Relaxed point defects in GaO (Pbca)

Each is one defect in a periodic cell, named by the atoms that it adds and removes. Nearby atoms may have rearranged, and its site needn't be the most stable one. Unless it was free, the lattice is the bulk crystal's, which may come from another functional.

One Ga vacancy (Ga31O32, charge +1), loosely relaxed in r2SCAN:
63
Lattice="0 0 -10.0216 0 10.9345 0 8.3619 5.4673 -5.0108" pbc="T T T"
Ga 7.238 5.084 -12.759
Ga 7.272 10.577 -12.684
Ga 5.32 13.296 -12.73
Ga 5.309 7.826 -12.642
O 5.83 6.122 -12.001
O 6.705 8.908 -12.001
O 5.833 11.616 -12.017
O 6.711 14.36 -12.001
O 1.673 6.139 -10.552
O 2.776 3.357 -10.507
O 2.593 8.854 -10.509
O 1.557 11.59 -10.532
Ga 5.361 5.81 -10.222
Ga 7.288 8.573 -10.233
Ga 5.287 11.293 -10.231
Ga 7.257 14.009 -10.226
Ga 2.973 10.631 -9.873
Ga 3.003 5.02 -9.825
Ga 1.155 7.834 -9.833
O 6.712 4.747 -9.47
O 5.863 7.493 -9.537
O 6.68 10.217 -9.492
O 5.884 12.939 -9.497
O 2.637 4.859 -7.999
O 1.648 7.555 -8.031
O 2.542 10.333 -8.041
Ga 5.295 7.836 -7.79
Ga 7.243 10.637 -7.754
Ga 5.248 13.297 -7.753
O 1.344 2.254 -7.732
Ga 7.221 5.087 -7.694
Ga 2.945 3.061 -7.407
Ga 3.047 8.639 -7.36
Ga 1.13 11.425 -7.39
Ga 1.173 5.85 -7.328
O 6.807 8.858 -7.055
O 5.855 6.198 -6.984
O 5.81 11.612 -7.001
O 6.672 14.352 -6.999
O 2.655 3.377 -5.518
O 1.642 6.118 -5.517
O 2.619 8.839 -5.528
O 1.569 11.522 -5.516
Ga 6.82 8.692 -5.272
Ga 5.314 5.776 -5.223
Ga 5.255 11.37 -5.217
Ga 7.247 14.007 -5.236
Ga 1.196 2.346 -4.915
Ga 3.056 5.068 -4.819
Ga 1.175 7.827 -4.833
Ga 3.01 10.556 -4.814
O 6.712 4.74 -4.505
O 6.755 10.315 -4.502
O 5.829 12.989 -4.494
O 5.928 7.425 -4.402
O 1.683 2.034 -3.089
O 2.555 4.785 -3.021
O 1.651 7.532 -3.027
O 2.531 10.241 -3.021
Ga 3.018 3.091 -2.273
Ga 1.159 5.845 -2.327
Ga 3.047 8.574 -2.293
Ga 1.171 11.357 -2.264

One Ga vacancy (Ga31O32, charge +3), loosely relaxed in r2SCAN:
63
Lattice="0 0 -10.0216 0 10.9345 0 8.3619 5.4673 -5.0108" pbc="T T T"
Ga 7.319 5.063 -12.883
Ga 5.32 13.35 -12.767
Ga 5.281 7.853 -12.705
Ga 7.225 10.588 -12.722
O 5.838 6.101 -12.115
O 6.671 8.924 -12.033
O 5.819 11.662 -12.04
O 6.722 14.404 -12.02
O 2.914 3.254 -10.548
O 1.587 6.101 -10.546
O 2.602 8.81 -10.479
O 1.569 11.585 -10.503
Ga 5.992 5.948 -10.352
Ga 7.327 8.681 -10.271
Ga 5.285 11.336 -10.276
Ga 7.27 13.941 -10.275
Ga 1.156 7.809 -9.779
Ga 2.924 10.57 -9.844
Ga 2.352 4.676 -9.733
O 5.841 7.56 -9.586
O 6.641 10.265 -9.523
O 5.828 12.97 -9.532
O 6.748 4.664 -9.407
O 2.563 4.85 -7.955
O 1.625 7.546 -7.98
O 2.57 10.318 -8.017
Ga 5.28 7.806 -7.797
Ga 7.208 10.641 -7.773
Ga 5.297 13.323 -7.763
Ga 7.268 5.064 -7.614
O 1.411 2.273 -7.522
Ga 1.161 11.416 -7.354
Ga 3.035 3.079 -7.265
Ga 3.049 8.612 -7.322
Ga 1.112 5.879 -7.23
O 6.779 8.855 -7.102
O 5.852 6.164 -7.022
O 5.78 11.617 -7.026
O 6.778 14.295 -7.032
O 1.624 6.11 -5.452
O 2.635 8.829 -5.495
O 1.505 11.465 -5.46
O 2.72 3.386 -5.414
Ga 6.761 8.711 -5.321
Ga 7.27 13.974 -5.251
Ga 5.311 5.781 -5.247
Ga 5.234 11.395 -5.241
Ga 1.199 2.351 -4.978
Ga 3.071 5.105 -4.762
Ga 1.176 7.839 -4.81
Ga 2.991 10.554 -4.786
O 6.736 4.735 -4.59
O 6.745 10.33 -4.542
O 5.848 12.991 -4.512
O 5.927 7.425 -4.435
O 1.651 2.079 -3.103
O 2.57 4.857 -2.967
O 1.597 7.569 -2.993
O 2.541 10.258 -2.983
Ga 3.034 3.125 -2.357
Ga 1.11 5.867 -2.366
Ga 3.023 8.566 -2.283
Ga 1.215 11.416 -2.251

One Ga vacancy (Ga31O32, charge +2, atomic moments summing to 0.8 μB), loosely relaxed in r2SCAN:
63
Lattice="0 0 -10.0216 0 10.9345 0 8.3619 5.4673 -5.0108" pbc="T T T"
Ga 7.332 5.055 -12.88
Ga 5.307 13.348 -12.767
Ga 5.281 7.856 -12.701
Ga 7.234 10.597 -12.718
O 5.827 6.1 -12.119
O 6.683 8.92 -12.037
O 5.824 11.653 -12.046
O 6.726 14.392 -12.024
O 2.885 3.257 -10.549
O 1.584 6.111 -10.544
O 2.615 8.811 -10.472
O 1.553 11.564 -10.5
Ga 5.983 5.94 -10.359
Ga 7.328 8.68 -10.272
Ga 5.267 11.337 -10.281
Ga 7.271 13.941 -10.279
Ga 1.154 7.831 -9.782
Ga 2.947 10.587 -9.844
Ga 2.338 4.678 -9.731
O 5.842 7.554 -9.586
O 6.642 10.263 -9.528
O 5.842 12.964 -9.53
O 6.734 4.661 -9.411
O 2.566 4.846 -7.954
O 1.638 7.55 -7.983
O 2.579 10.327 -8.012
Ga 5.276 7.801 -7.797
Ga 7.209 10.646 -7.78
Ga 5.294 13.32 -7.765
Ga 7.28 5.064 -7.615
O 1.413 2.263 -7.535
Ga 1.145 11.407 -7.351
Ga 3.031 3.065 -7.271
Ga 3.051 8.627 -7.324
Ga 1.116 5.883 -7.231
O 6.777 8.856 -7.104
O 5.842 6.161 -7.026
O 5.78 11.612 -7.028
O 6.762 14.296 -7.03
O 1.629 6.114 -5.451
O 2.642 8.833 -5.491
O 1.51 11.467 -5.451
O 2.71 3.386 -5.418
Ga 6.756 8.716 -5.323
Ga 7.272 13.98 -5.252
Ga 5.308 5.775 -5.248
Ga 5.234 11.399 -5.238
Ga 1.202 2.343 -4.957
Ga 3.074 5.1 -4.758
Ga 1.178 7.847 -4.809
Ga 3.005 10.563 -4.781
O 6.74 4.745 -4.594
O 6.757 10.331 -4.542
O 5.859 12.993 -4.515
O 5.92 7.43 -4.438
O 1.628 2.089 -3.085
O 2.567 4.849 -2.964
O 1.61 7.569 -2.993
O 2.55 10.266 -2.978
Ga 3.054 3.107 -2.362
Ga 1.113 5.866 -2.367
Ga 3.028 8.581 -2.276
Ga 1.188 11.403 -2.258
